Relaxed surfaces of MnTi2O6 (Pbcn)

Miller indices refer to the conventional cell with roughly a = 13.4 Å, b = 5.4 Å, c = 4.8 Å. A slab's termination, or an adsorbate's site, needn't be the most stable one. Unless it was free, the lattice is the bulk crystal's, which may come from another functional.

A (310) slab with H2O added as an adsorbate (2 H, 12 Mn, 73 O and 24 Ti atoms, net moment 36 μB), relaxed in r2SCAN+U with the first 36 atoms held:
111
Lattice="4.8946 0 0 0 21.0837 0 0 0 24.083" pbc="T T F"
O 0.343 3.027 6.168
O 2.172 6.513 6.234
O 0.21 9.962 6.218
O 2.098 13.57 6.169
O 0.269 17.055 6.236
O 2.231 20.502 6.218
O 4.557 0.396 6.836
O 2.906 4.016 6.849
O 2.778 10.938 6.837
O 4.429 14.558 6.849
O 4.529 7.387 6.863
O 2.807 17.929 6.864
Ti 3.857 2.199 6.979
Mn 3.602 5.767 7.002
Ti 3.479 12.742 6.98
Mn 3.734 16.309 7.003
Ti 3.712 9.146 7.063
Ti 3.624 19.687 7.064
O 2.084 1.699 7.614
O 0.356 12.241 7.614
Ti 1.286 3.537 7.683
O 0.402 5.23 7.706
O 1.969 8.663 7.697
Ti 1.144 10.505 7.695
Ti 1.155 14.08 7.683
O 2.039 15.772 7.708
O 0.472 19.205 7.698
Ti 1.297 21.046 7.696
Mn 1.245 6.932 7.762
Mn 1.196 17.474 7.764
O 4.56 2.642 8.572
O 2.818 6.181 8.551
O 4.446 9.659 8.632
O 2.775 13.184 8.573
O 4.518 16.722 8.552
O 2.889 20.201 8.632
O 0.43 7.194 9.549
O 2.005 17.734 9.549
O 0.367 0.143 9.609
O 2.105 3.634 9.589
O 2.069 10.69 9.615
O 0.334 14.185 9.588
Ti 3.521 16.938 10.307
Mn 3.693 20.486 10.349
O 2.819 1.088 10.379
Ti 3.707 2.794 10.373
O 4.539 4.631 10.426
Ti 3.783 6.381 10.36
O 2.888 8.224 10.386
Mn 3.634 9.955 10.358
O 4.513 11.64 10.384
Ti 3.624 13.339 10.381
O 2.794 15.183 10.421
O 4.44 18.763 10.398
Mn 1.191 0.581 11.215
O 0.44 2.306 11.195
Ti 1.337 4.159 11.229
O 2.092 5.901 11.16
Ti 1.258 7.75 11.213
O 0.374 9.446 11.201
Mn 1.253 11.133 11.225
O 2 12.86 11.198
Ti 1.097 14.722 11.22
O 0.347 16.458 11.162
O 2.06 19.975 11.184
Ti 1.135 18.291 11.309
O 2.878 3.336 12.036
O 4.554 6.899 11.996
O 2.819 10.394 11.968
O 4.456 13.898 12.038
O 2.783 17.433 11.999
O 4.517 20.921 11.964
O 2.002 0.874 12.941
O 0.372 4.345 13.035
O 2.116 7.893 13.011
O 0.442 11.427 12.95
O 2.069 14.912 13.033
O 0.359 18.417 13.071
Mn 3.694 3.59 13.826
Mn 3.642 14.162 13.824
Ti 3.599 17.575 13.788
Ti 3.612 21.065 13.822
O 4.42 1.861 13.895
O 2.851 5.296 13.881
Ti 3.734 6.99 13.904
Ti 3.747 10.576 13.888
O 2.923 12.425 13.886
O 4.479 15.874 13.895
O 2.806 19.383 13.871
O 4.532 8.837 13.973
Ti 1.268 1.367 14.509
Ti 1.179 11.945 14.516
Mn 1.156 4.759 14.583
Ti 1.41 8.34 14.6
Mn 1.287 15.326 14.581
O 2.081 3.133 14.723
O 0.462 6.514 14.731
O 2.111 10.144 14.742
O 0.359 13.704 14.716
O 1.99 17.072 14.739
O 0.318 20.67 14.749
Ti 1.046 18.836 14.828
O 2.658 0.529 15.371
O 4.619 4.018 15.351
O 2.789 7.507 15.413
O 4.682 11.124 15.362
O 2.712 14.572 15.35
O 4.463 18.095 15.466
H 2.439 20.265 16.307
H 3.036 18.823 16.43
O 2.191 19.318 16.525

A (310) slab with H2O added as an adsorbate (2 H, 12 Mn, 73 O and 24 Ti atoms, net moment 36 μB), relaxed in r2SCAN+U with the first 36 atoms held:
111
Lattice="4.8946 0 0 0 21.0837 0 0 0 24.083" pbc="T T F"
O 0.343 3.027 6.168
O 2.172 6.513 6.234
O 0.21 9.962 6.218
O 2.098 13.57 6.169
O 0.269 17.055 6.236
O 2.231 20.502 6.218
O 4.557 0.396 6.836
O 2.906 4.016 6.849
O 2.778 10.938 6.837
O 4.429 14.558 6.849
O 4.529 7.387 6.863
O 2.807 17.929 6.864
Ti 3.857 2.199 6.979
Mn 3.602 5.767 7.002
Ti 3.479 12.742 6.98
Mn 3.734 16.309 7.003
Ti 3.712 9.146 7.063
Ti 3.624 19.687 7.064
O 2.084 1.699 7.614
O 0.356 12.241 7.614
Ti 1.286 3.537 7.683
O 0.402 5.23 7.706
O 1.969 8.663 7.697
Ti 1.144 10.505 7.695
Ti 1.155 14.08 7.683
O 2.039 15.772 7.708
O 0.472 19.205 7.698
Ti 1.297 21.046 7.696
Mn 1.245 6.932 7.762
Mn 1.196 17.474 7.764
O 4.56 2.642 8.572
O 2.818 6.181 8.551
O 4.446 9.659 8.632
O 2.775 13.184 8.573
O 4.518 16.722 8.552
O 2.889 20.201 8.632
O 0.429 7.197 9.545
O 2.014 17.736 9.548
O 0.372 0.147 9.615
O 2.104 3.635 9.587
O 2.059 10.691 9.623
O 0.336 14.176 9.586
Mn 3.629 9.949 10.346
O 2.821 1.093 10.384
Ti 3.706 2.793 10.372
O 4.538 4.634 10.422
Ti 3.783 6.38 10.359
O 2.885 8.226 10.378
O 4.511 11.635 10.401
Ti 3.625 13.331 10.368
O 2.801 15.174 10.425
Ti 3.556 16.923 10.359
O 4.45 18.765 10.386
Mn 3.702 20.495 10.358
Mn 1.187 0.587 11.226
O 0.439 2.313 11.198
Ti 1.336 4.161 11.225
O 2.09 5.904 11.155
Ti 1.255 7.747 11.211
O 0.367 9.446 11.207
O 2 12.856 11.195
Ti 1.11 14.698 11.22
O 0.353 16.444 11.157
Ti 1.184 18.289 11.211
O 2.068 19.985 11.201
Mn 1.241 11.132 11.258
O 2.877 3.344 12.034
O 4.553 6.905 11.99
O 2.821 10.383 11.968
O 4.465 13.878 12.034
O 2.785 17.442 11.996
O 4.516 20.932 11.969
O 1.999 0.879 12.952
O 0.372 4.359 13.029
O 2.114 7.897 13.003
O 0.476 11.405 13.005
O 2.086 14.896 13.027
O 0.328 18.438 13.01
Mn 3.693 3.612 13.82
Ti 3.759 10.625 13.769
O 2.921 12.416 13.821
Mn 3.661 14.125 13.796
Ti 3.591 0.033 13.889
O 4.415 1.874 13.886
O 2.852 5.312 13.876
Ti 3.731 7.018 13.91
O 4.506 15.841 13.858
Ti 3.604 17.535 13.898
O 4.53 8.857 13.97
O 2.807 19.374 13.972
Ti 1.263 1.398 14.518
Mn 1.156 4.778 14.577
Ti 1.402 8.352 14.589
Mn 1.286 15.305 14.565
Ti 1.034 18.88 14.6
O 2.082 3.155 14.717
O 0.458 6.527 14.729
O 2.122 10.131 14.726
Ti 1.203 11.876 14.729
O 0.372 13.687 14.723
O 1.984 17.057 14.727
O 0.331 20.681 14.747
O 4.621 4.029 15.345
O 2.655 0.575 15.363
O 2.783 7.516 15.411
O 4.602 11.142 15.401
O 2.75 14.584 15.351
O 4.551 18.039 15.411
H 2.541 13.26 16.267
H 3.133 11.823 16.405
O 2.288 12.315 16.493

A (310) slab with H2O added as an adsorbate (2 H, 12 Mn, 73 O and 24 Ti atoms, net moment 36 μB), relaxed in r2SCAN+U with the first 36 atoms held:
111
Lattice="4.8946 0 0 0 21.0837 0 0 0 24.083" pbc="T T F"
O 0.343 3.027 6.168
O 2.172 6.513 6.234
O 0.21 9.962 6.218
O 2.098 13.57 6.169
O 0.269 17.055 6.236
O 2.231 20.502 6.218
O 4.557 0.396 6.836
O 2.906 4.016 6.849
O 2.778 10.938 6.837
O 4.429 14.558 6.849
O 4.529 7.387 6.863
O 2.807 17.929 6.864
Ti 3.857 2.199 6.979
Mn 3.602 5.767 7.002
Ti 3.479 12.742 6.98
Mn 3.734 16.309 7.003
Ti 3.712 9.146 7.063
Ti 3.624 19.687 7.064
O 2.084 1.699 7.614
O 0.356 12.241 7.614
Ti 1.286 3.537 7.683
O 0.402 5.23 7.706
O 1.969 8.663 7.697
Ti 1.144 10.505 7.695
Ti 1.155 14.08 7.683
O 2.039 15.772 7.708
O 0.472 19.205 7.698
Ti 1.297 21.046 7.696
Mn 1.245 6.932 7.762
Mn 1.196 17.474 7.764
O 4.56 2.642 8.572
O 2.818 6.181 8.551
O 4.446 9.659 8.632
O 2.775 13.184 8.573
O 4.518 16.722 8.552
O 2.889 20.201 8.632
O 0.423 7.195 9.54
O 2.014 17.738 9.545
O 0.371 0.152 9.611
O 2.097 3.638 9.6
O 2.069 10.691 9.613
O 0.337 14.178 9.587
Ti 3.769 6.354 10.345
O 2.821 1.097 10.379
Ti 3.68 2.805 10.355
O 4.537 4.641 10.427
O 2.884 8.227 10.381
Mn 3.635 9.955 10.357
O 4.515 11.638 10.382
Ti 3.629 13.336 10.373
O 2.798 15.178 10.425
Ti 3.553 16.924 10.36
O 4.451 18.77 10.385
Mn 3.702 20.499 10.357
Mn 1.186 0.595 11.223
O 0.435 2.321 11.201
O 2.087 5.903 11.153
Ti 1.262 7.745 11.183
O 0.373 9.443 11.198
Mn 1.253 11.129 11.224
O 2.002 12.855 11.198
Ti 1.105 14.705 11.223
O 0.352 16.446 11.157
Ti 1.185 18.296 11.21
O 2.067 19.989 11.196
Ti 1.314 4.144 11.292
O 2.884 3.344 12.038
O 4.544 6.902 11.993
O 2.819 10.393 11.968
O 4.46 13.886 12.038
O 2.786 17.446 11.995
O 4.518 20.937 11.967
O 2.009 0.879 12.944
O 0.439 11.422 12.949
O 2.109 7.904 12.998
O 2.071 14.902 13.031
O 0.332 18.439 13.008
O 0.4 4.366 13.076
Mn 3.718 3.62 13.814
O 2.854 5.317 13.838
Ti 3.751 6.988 13.824
Mn 3.643 14.152 13.821
Ti 3.598 0.035 13.887
O 4.428 1.886 13.894
Ti 3.739 10.579 13.886
O 2.917 12.42 13.888
O 4.487 15.852 13.875
Ti 3.605 17.547 13.897
O 4.518 8.838 13.973
O 2.81 19.383 13.966
Ti 1.276 1.398 14.511
Ti 1.172 11.939 14.517
Ti 1.405 8.344 14.584
Mn 1.288 15.317 14.58
Ti 1.036 18.885 14.6
O 2.094 3.136 14.706
Mn 1.189 4.782 14.7
O 0.434 6.542 14.729
O 2.105 10.142 14.742
O 0.359 13.696 14.72
O 1.987 17.066 14.731
O 0.339 20.685 14.741
O 2.717 14.571 15.349
O 2.665 0.572 15.362
O 4.577 4.037 15.391
O 2.767 7.492 15.427
O 4.676 11.121 15.364
O 4.552 18.056 15.412
H 2.407 6.149 16.25
H 2.961 4.695 16.38
O 2.12 5.199 16.424

A (310) slab with NH3 added as an adsorbate (3 H, 12 Mn, 1 N, 72 O and 24 Ti atoms, net moment 36 μB), relaxed in r2SCAN+U with the first 36 atoms held:
112
Lattice="4.8946 0 0 0 21.0837 0 0 0 24.083" pbc="T T F"
O 0.343 3.027 6.168
O 2.172 6.513 6.234
O 0.21 9.962 6.218
O 2.098 13.57 6.169
O 0.269 17.055 6.236
O 2.231 20.502 6.218
O 4.557 0.396 6.836
O 2.906 4.016 6.849
O 2.778 10.938 6.837
O 4.429 14.558 6.849
O 4.529 7.387 6.863
O 2.807 17.929 6.864
Ti 3.857 2.199 6.979
Mn 3.602 5.767 7.002
Ti 3.479 12.742 6.98
Mn 3.734 16.309 7.003
Ti 3.712 9.146 7.063
Ti 3.624 19.687 7.064
O 2.084 1.699 7.614
O 0.356 12.241 7.614
Ti 1.286 3.537 7.683
O 0.402 5.23 7.706
O 1.969 8.663 7.697
Ti 1.144 10.505 7.695
Ti 1.155 14.08 7.683
O 2.039 15.772 7.708
O 0.472 19.205 7.698
Ti 1.297 21.046 7.696
Mn 1.245 6.932 7.762
Mn 1.196 17.474 7.764
O 4.56 2.642 8.572
O 2.818 6.181 8.551
O 4.446 9.659 8.632
O 2.775 13.184 8.573
O 4.518 16.722 8.552
O 2.889 20.201 8.632
O 0.429 7.195 9.548
O 2.005 17.734 9.55
O 0.367 0.143 9.612
O 2.105 3.635 9.587
O 2.069 10.69 9.614
O 0.335 14.182 9.586
Ti 3.524 16.941 10.318
O 2.818 1.09 10.381
Ti 3.707 2.789 10.372
O 4.537 4.633 10.425
Ti 3.782 6.38 10.359
O 2.887 8.224 10.386
Mn 3.635 9.955 10.357
O 4.514 11.638 10.382
Ti 3.625 13.339 10.377
O 2.796 15.182 10.422
O 4.442 18.765 10.394
Mn 3.694 20.486 10.355
Mn 1.188 0.58 11.218
O 0.439 2.31 11.195
Ti 1.336 4.159 11.223
O 2.091 5.902 11.159
Ti 1.258 7.75 11.21
O 0.374 9.446 11.2
Mn 1.254 11.133 11.223
O 2 12.858 11.196
Ti 1.098 14.721 11.217
O 0.347 16.454 11.159
O 2.062 19.979 11.195
Ti 1.141 18.291 11.3
O 2.876 3.339 12.035
O 4.553 6.901 11.996
O 2.82 10.394 11.968
O 4.458 13.891 12.037
O 2.785 17.443 12.002
O 4.515 20.925 11.969
O 2.002 0.871 12.942
O 0.442 11.426 12.949
O 0.37 4.355 13.031
O 2.116 7.896 13.009
O 2.074 14.901 13.025
O 0.354 18.423 13.054
Mn 3.693 3.6 13.82
Mn 3.646 14.156 13.819
Ti 3.609 17.565 13.815
Ti 3.599 0.002 13.855
O 4.42 1.874 13.882
O 2.849 5.306 13.876
Ti 3.735 6.997 13.899
Ti 3.746 10.577 13.885
O 2.923 12.422 13.885
O 4.485 15.864 13.881
O 2.809 19.385 13.937
O 4.532 8.84 13.969
Ti 1.265 1.384 14.501
Ti 1.178 11.943 14.513
Mn 1.154 4.769 14.578
Ti 1.411 8.342 14.598
Mn 1.292 15.323 14.569
O 2.079 3.148 14.719
O 0.46 6.522 14.734
O 2.112 10.146 14.745
O 0.36 13.701 14.718
O 1.998 17.058 14.72
Ti 1.05 18.862 14.796
O 0.321 20.683 14.764
O 4.618 4.025 15.349
O 2.715 14.572 15.347
O 2.663 0.58 15.365
O 2.789 7.511 15.414
O 4.683 11.123 15.362
O 4.503 18.057 15.46
H 2.993 18.674 16.621
N 2.12 19.203 16.694
H 2.367 20.195 16.691
H 1.641 18.96 17.552

A (310) slab with NH3 added as an adsorbate (3 H, 12 Mn, 1 N, 72 O and 24 Ti atoms, net moment 36 μB), relaxed in r2SCAN+U with the first 36 atoms held:
112
Lattice="4.8946 0 0 0 21.0837 0 0 0 24.083" pbc="T T F"
O 0.343 3.027 6.168
O 2.172 6.513 6.234
O 0.21 9.962 6.218
O 2.098 13.57 6.169
O 0.269 17.055 6.236
O 2.231 20.502 6.218
O 4.557 0.396 6.836
O 2.906 4.016 6.849
O 2.778 10.938 6.837
O 4.429 14.558 6.849
O 4.529 7.387 6.863
O 2.807 17.929 6.864
Ti 3.857 2.199 6.979
Mn 3.602 5.767 7.002
Ti 3.479 12.742 6.98
Mn 3.734 16.309 7.003
Ti 3.712 9.146 7.063
Ti 3.624 19.687 7.064
O 2.084 1.699 7.614
O 0.356 12.241 7.614
Ti 1.286 3.537 7.683
O 0.402 5.23 7.706
O 1.969 8.663 7.697
Ti 1.144 10.505 7.695
Ti 1.155 14.08 7.683
O 2.039 15.772 7.708
O 0.472 19.205 7.698
Ti 1.297 21.046 7.696
Mn 1.245 6.932 7.762
Mn 1.196 17.474 7.764
O 4.56 2.642 8.572
O 2.818 6.181 8.551
O 4.446 9.659 8.632
O 2.775 13.184 8.573
O 4.518 16.722 8.552
O 2.889 20.201 8.632
O 0.428 7.196 9.543
O 2.013 17.737 9.546
O 0.371 0.147 9.614
O 2.105 3.634 9.586
O 2.062 10.692 9.624
O 0.335 14.176 9.589
O 2.82 1.094 10.383
Ti 3.706 2.793 10.37
O 4.538 4.633 10.422
Ti 3.782 6.379 10.358
O 2.886 8.226 10.379
Mn 3.628 9.954 10.351
O 4.512 11.636 10.397
Ti 3.624 13.328 10.373
O 2.798 15.175 10.425
Ti 3.555 16.918 10.358
O 4.448 18.766 10.384
Mn 3.7 20.495 10.357
Mn 1.186 0.588 11.224
O 0.44 2.313 11.197
Ti 1.336 4.161 11.223
O 2.091 5.902 11.152
Ti 1.256 7.75 11.204
O 0.369 9.444 11.206
O 2 12.858 11.204
Ti 1.105 14.696 11.223
O 0.352 16.445 11.157
Ti 1.182 18.289 11.205
O 2.067 19.987 11.199
Mn 1.242 11.132 11.261
O 2.877 3.343 12.035
O 4.554 6.9 11.99
O 2.824 10.39 11.972
O 4.461 13.88 12.039
O 2.784 17.444 11.994
O 4.515 20.934 11.968
O 1.999 0.881 12.95
O 0.371 4.358 13.03
O 2.121 7.886 12.994
O 0.468 11.409 12.991
O 2.082 14.897 13.027
O 0.325 18.444 13.005
Mn 3.692 3.609 13.819
Ti 3.772 10.605 13.806
Mn 3.656 14.139 13.813
Ti 3.592 0.035 13.884
O 4.415 1.876 13.885
O 2.851 5.308 13.874
Ti 3.737 7.006 13.902
O 2.922 12.424 13.88
O 4.503 15.852 13.855
Ti 3.604 17.541 13.89
O 4.534 8.846 13.961
O 2.806 19.382 13.967
Ti 1.264 1.397 14.517
Mn 1.155 4.775 14.576
Ti 1.411 8.349 14.575
Mn 1.291 15.32 14.562
Ti 1.031 18.886 14.595
O 2.082 3.154 14.721
O 0.46 6.523 14.731
O 2.126 10.122 14.71
Ti 1.21 11.91 14.697
O 0.369 13.7 14.737
O 1.982 17.072 14.725
O 0.329 20.687 14.749
O 4.62 4.028 15.347
O 2.743 14.619 15.349
O 2.655 0.578 15.363
O 2.786 7.514 15.408
O 4.634 11.111 15.399
O 4.55 18.049 15.409
H 3.081 11.681 16.592
N 2.202 12.198 16.656
H 2.439 13.19 16.695
H 1.692 11.918 17.485

A (310) slab with NH3 added as an adsorbate (3 H, 12 Mn, 1 N, 72 O and 24 Ti atoms, net moment 36 μB), relaxed in r2SCAN+U with the first 36 atoms held:
112
Lattice="4.8946 0 0 0 21.0837 0 0 0 24.083" pbc="T T F"
O 0.343 3.027 6.168
O 2.172 6.513 6.234
O 0.21 9.962 6.218
O 2.098 13.57 6.169
O 0.269 17.055 6.236
O 2.231 20.502 6.218
O 4.557 0.396 6.836
O 2.906 4.016 6.849
O 2.778 10.938 6.837
O 4.429 14.558 6.849
O 4.529 7.387 6.863
O 2.807 17.929 6.864
Ti 3.857 2.199 6.979
Mn 3.602 5.767 7.002
Ti 3.479 12.742 6.98
Mn 3.734 16.309 7.003
Ti 3.712 9.146 7.063
Ti 3.624 19.687 7.064
O 2.084 1.699 7.614
O 0.356 12.241 7.614
Ti 1.286 3.537 7.683
O 0.402 5.23 7.706
O 1.969 8.663 7.697
Ti 1.144 10.505 7.695
Ti 1.155 14.08 7.683
O 2.039 15.772 7.708
O 0.472 19.205 7.698
Ti 1.297 21.046 7.696
Mn 1.245 6.932 7.762
Mn 1.196 17.474 7.764
O 4.56 2.642 8.572
O 2.818 6.181 8.551
O 4.446 9.659 8.632
O 2.775 13.184 8.573
O 4.518 16.722 8.552
O 2.889 20.201 8.632
O 0.428 7.196 9.545
O 2.016 17.735 9.545
O 0.371 0.147 9.613
O 2.105 3.637 9.587
O 2.07 10.693 9.61
O 0.342 14.177 9.603
O 2.821 1.094 10.381
Ti 3.707 2.794 10.371
O 4.537 4.635 10.423
Ti 3.781 6.382 10.357
O 2.887 8.227 10.384
Mn 3.635 9.958 10.355
O 4.514 11.639 10.378
Ti 3.66 13.357 10.353
O 2.797 15.182 10.424
Ti 3.567 16.895 10.352
O 4.449 18.766 10.384
Mn 3.699 20.494 10.357
Mn 1.187 0.587 11.222
O 0.439 2.314 11.196
Ti 1.336 4.163 11.222
O 2.09 5.905 11.156
Ti 1.258 7.755 11.205
O 0.375 9.448 11.193
Mn 1.255 11.139 11.217
O 2.004 12.863 11.199
O 0.352 16.442 11.161
Ti 1.179 18.283 11.186
O 2.066 19.985 11.198
Ti 1.134 14.684 11.308
O 2.876 3.345 12.035
O 4.551 6.903 11.994
O 2.817 10.395 11.965
O 4.449 13.893 12.045
O 2.79 17.44 11.999
O 4.516 20.935 11.967
O 2.001 0.885 12.947
O 0.429 11.417 12.937
O 0.368 4.36 13.031
O 2.112 7.896 13.006
O 0.323 18.435 12.998
O 2.042 14.906 13.07
Mn 3.69 3.609 13.819
Mn 3.612 14.158 13.822
Ti 3.581 17.535 13.843
Ti 3.592 0.035 13.88
O 4.415 1.882 13.883
O 2.845 5.31 13.873
Ti 3.732 7 13.891
Ti 3.736 10.569 13.88
O 2.909 12.422 13.887
O 4.47 15.859 13.891
O 4.527 8.837 13.961
O 2.807 19.387 13.954
Ti 1.264 1.396 14.513
Ti 1.166 11.933 14.498
Mn 1.152 4.774 14.579
Ti 1.406 8.337 14.597
Ti 1.027 18.886 14.579
O 2.08 3.156 14.722
O 0.454 6.525 14.733
O 2.104 10.141 14.742
O 0.342 13.667 14.705
Mn 1.247 15.317 14.711
O 0.332 20.694 14.74
O 1.997 17.089 14.75
O 4.616 4.03 15.348
O 2.658 0.58 15.362
O 2.786 7.512 15.41
O 4.671 11.109 15.358
O 2.738 14.553 15.401
O 4.54 18.081 15.421
N 0.408 15.677 16.526
H 0.068 16.646 16.459
H 4.505 15.051 16.621
H 1.061 15.563 17.291

A (310) slab with NH3 added as an adsorbate (3 H, 12 Mn, 1 N, 72 O and 24 Ti atoms, net moment 36 μB), relaxed in r2SCAN+U with the first 36 atoms held:
112
Lattice="4.8946 0 0 0 21.0837 0 0 0 24.083" pbc="T T F"
O 0.343 3.027 6.168
O 2.172 6.513 6.234
O 0.21 9.962 6.218
O 2.098 13.57 6.169
O 0.269 17.055 6.236
O 2.231 20.502 6.218
O 4.557 0.396 6.836
O 2.906 4.016 6.849
O 2.778 10.938 6.837
O 4.429 14.558 6.849
O 4.529 7.387 6.863
O 2.807 17.929 6.864
Ti 3.857 2.199 6.979
Mn 3.602 5.767 7.002
Ti 3.479 12.742 6.98
Mn 3.734 16.309 7.003
Ti 3.712 9.146 7.063
Ti 3.624 19.687 7.064
O 2.084 1.699 7.614
O 0.356 12.241 7.614
Ti 1.286 3.537 7.683
O 0.402 5.23 7.706
O 1.969 8.663 7.697
Ti 1.144 10.505 7.695
Ti 1.155 14.08 7.683
O 2.039 15.772 7.708
O 0.472 19.205 7.698
Ti 1.297 21.046 7.696
Mn 1.245 6.932 7.762
Mn 1.196 17.474 7.764
O 4.56 2.642 8.572
O 2.818 6.181 8.551
O 4.446 9.659 8.632
O 2.775 13.184 8.573
O 4.518 16.722 8.552
O 2.889 20.201 8.632
O 0.427 7.196 9.544
O 2.017 17.736 9.544
O 0.371 0.148 9.612
O 2.104 3.637 9.586
O 2.071 10.693 9.608
O 0.343 14.178 9.602
O 2.82 1.095 10.381
Ti 3.706 2.794 10.371
O 4.537 4.636 10.424
Ti 3.781 6.382 10.357
O 2.885 8.227 10.383
Mn 3.634 9.957 10.355
O 4.514 11.639 10.377
Ti 3.658 13.354 10.356
O 2.797 15.182 10.425
Ti 3.567 16.898 10.355
O 4.451 18.767 10.383
Mn 3.7 20.494 10.357
Mn 1.187 0.587 11.222
O 0.439 2.314 11.196
Ti 1.336 4.162 11.222
O 2.089 5.904 11.156
Ti 1.256 7.754 11.205
O 0.374 9.446 11.192
Mn 1.255 11.137 11.217
O 2.005 12.861 11.2
O 0.353 16.442 11.161
Ti 1.183 18.283 11.187
O 2.067 19.986 11.198
Ti 1.133 14.686 11.3
O 2.876 3.345 12.036
O 4.55 6.903 11.994
O 2.817 10.393 11.965
O 4.448 13.892 12.045
O 2.79 17.443 12
O 4.516 20.935 11.968
O 2.001 0.885 12.946
O 0.428 11.415 12.936
O 0.369 4.361 13.03
O 2.111 7.897 13.006
O 0.324 18.436 12.997
O 2.043 14.908 13.069
Mn 3.691 3.611 13.819
Mn 3.61 14.159 13.818
Ti 3.592 0.039 13.88
O 4.416 1.882 13.884
O 2.846 5.311 13.873
Ti 3.731 7.003 13.893
Ti 3.736 10.572 13.881
O 2.907 12.421 13.884
O 4.47 15.857 13.888
Ti 3.584 17.537 13.854
O 4.527 8.838 13.962
O 2.807 19.389 13.959
Ti 1.266 1.398 14.512
Ti 1.165 11.934 14.497
Mn 1.152 4.775 14.578
Ti 1.406 8.339 14.596
Ti 1.029 18.889 14.576
O 2.081 3.157 14.721
O 0.454 6.525 14.733
O 2.103 10.141 14.742
O 0.342 13.665 14.698
Mn 1.245 15.318 14.711
O 0.332 20.694 14.739
O 1.996 17.087 14.751
O 4.617 4.03 15.348
O 2.656 0.582 15.362
O 2.785 7.513 15.412
O 4.67 11.111 15.359
O 2.738 14.55 15.402
O 4.547 18.08 15.421
H 4.398 15.118 16.51
N 0.376 15.65 16.519
H 0.143 16.647 16.533
H 0.963 15.38 17.297

A (310) slab (12 Mn, 72 O and 24 Ti atoms, net moment 36 μB), relaxed in r2SCAN+U with the first 36 atoms held:
108
Lattice="4.8946 0 0 0 21.0837 0 0 0 24.083" pbc="T T F"
O 0.343 3.027 6.168
O 2.172 6.513 6.234
O 0.21 9.962 6.218
O 2.098 13.57 6.169
O 0.269 17.055 6.236
O 2.231 20.502 6.218
O 4.557 0.396 6.836
O 2.906 4.016 6.849
O 2.778 10.938 6.837
O 4.429 14.558 6.849
O 4.529 7.387 6.863
O 2.807 17.929 6.864
Ti 3.857 2.199 6.979
Mn 3.602 5.767 7.002
Ti 3.479 12.742 6.98
Mn 3.734 16.309 7.003
Ti 3.712 9.146 7.063
Ti 3.624 19.687 7.064
O 2.084 1.699 7.614
O 0.356 12.241 7.614
Ti 1.286 3.537 7.683
O 0.402 5.23 7.706
O 1.969 8.663 7.697
Ti 1.144 10.505 7.695
Ti 1.155 14.08 7.683
O 2.039 15.772 7.708
O 0.472 19.205 7.698
Ti 1.297 21.046 7.696
Mn 1.245 6.932 7.762
Mn 1.196 17.474 7.764
O 4.56 2.642 8.572
O 2.818 6.181 8.551
O 4.446 9.659 8.632
O 2.775 13.184 8.573
O 4.518 16.722 8.552
O 2.889 20.201 8.632
O 0.428 7.196 9.545
O 2.014 17.738 9.546
O 0.372 0.149 9.613
O 2.104 3.638 9.586
O 2.069 10.691 9.613
O 0.337 14.18 9.587
O 2.821 1.097 10.382
Ti 3.706 2.794 10.37
O 4.537 4.637 10.424
Ti 3.784 6.381 10.357
O 2.885 8.228 10.384
Mn 3.634 9.954 10.357
O 4.515 11.639 10.382
Ti 3.631 13.335 10.372
O 2.799 15.179 10.425
Ti 3.552 16.922 10.358
O 4.451 18.77 10.385
Mn 3.702 20.496 10.357
Mn 1.188 0.589 11.225
O 0.438 2.315 11.197
Ti 1.337 4.162 11.225
O 2.09 5.905 11.157
Ti 1.259 7.749 11.212
O 0.373 9.445 11.2
Mn 1.254 11.13 11.225
O 2.004 12.857 11.198
Ti 1.104 14.703 11.226
O 0.352 16.447 11.158
Ti 1.183 18.291 11.212
O 2.068 19.987 11.199
O 2.875 3.346 12.036
O 4.551 6.905 11.995
O 2.819 10.393 11.969
O 4.46 13.887 12.037
O 2.786 17.447 11.997
O 4.517 20.936 11.969
O 2 0.883 12.948
O 0.441 11.425 12.949
O 0.371 4.362 13.031
O 2.111 7.9 13.008
O 2.07 14.904 13.031
O 0.33 18.442 13.009
Mn 3.693 3.611 13.821
Mn 3.642 14.152 13.822
Ti 3.592 0.036 13.885
O 4.417 1.883 13.887
O 2.85 5.314 13.875
Ti 3.734 7.003 13.897
Ti 3.744 10.577 13.886
O 2.919 12.424 13.888
O 4.485 15.856 13.876
Ti 3.602 17.545 13.899
O 4.529 8.845 13.97
O 2.808 19.387 13.971
Ti 1.266 1.397 14.518
Ti 1.175 11.939 14.519
Mn 1.154 4.776 14.58
Ti 1.41 8.343 14.603
Mn 1.286 15.318 14.58
Ti 1.032 18.885 14.603
O 2.082 3.158 14.719
O 0.457 6.528 14.731
O 2.109 10.146 14.744
O 0.358 13.699 14.72
O 1.984 17.07 14.733
O 0.333 20.689 14.743
O 4.619 4.032 15.348
O 2.715 14.574 15.348
O 2.658 0.585 15.363
O 2.787 7.515 15.414
O 4.678 11.125 15.364
O 4.549 18.057 15.415
